Relaxed crystal structures

CsScI4 (I41/a), relaxed in r2SCAN+rVV10:
{"group": "I4_1/a", "origin": 2, "cell": {"a": 8.001, "c": 18.519}, "sites": [["Sc", "4a", 0, 0.25, 0.125], ["Cs", "4b", 0, 0.25, 0.625], ["I", "16f", 0.1382, 0.0051, 0.2073]]}

CsScI4 (I-4), relaxed in r2SCAN+rVV10:
{"group": "I-4", "cell": {"a": 9.499, "c": 6.083}, "sites": [["Cs", "2a", 0, 0, 0], ["Sc", "2c", 0, 0.5, 0.25], ["I", "8g", 0.2091, 0.3895, 1.0019]]}

LiI (P63mc), relaxed in PBEsol:
{"group": "P6_3mc", "cell": {"a": 4.495, "c": 7.266}, "sites": [["Li", "2b", "1/3", "2/3", 0.378], ["I", "2b", "1/3", "2/3", 0.0001]]}

ScI3 (P63/mcm), relaxed in r2SCAN+rVV10:
{"group": "P6_3/mcm", "cell": {"a": 7.198, "c": 6.985}, "sites": [["Sc", "2b", 0, 0, 0], ["I", "6g", 0.319, 0, 0.25]]}

Cs3ScI6 (Fm-3m), relaxed in r2SCAN+rVV10:
{"group": "Fm-3m", "cell": {"a": 12.76}, "sites": [["Sc", "4a", 0, 0, 0], ["Cs", "4b", 0.5, 0.5, 0.5], ["Cs", "8c", 0.25, 0.25, 0.25], ["I", "24e", 0.2245, 0, 0]]}
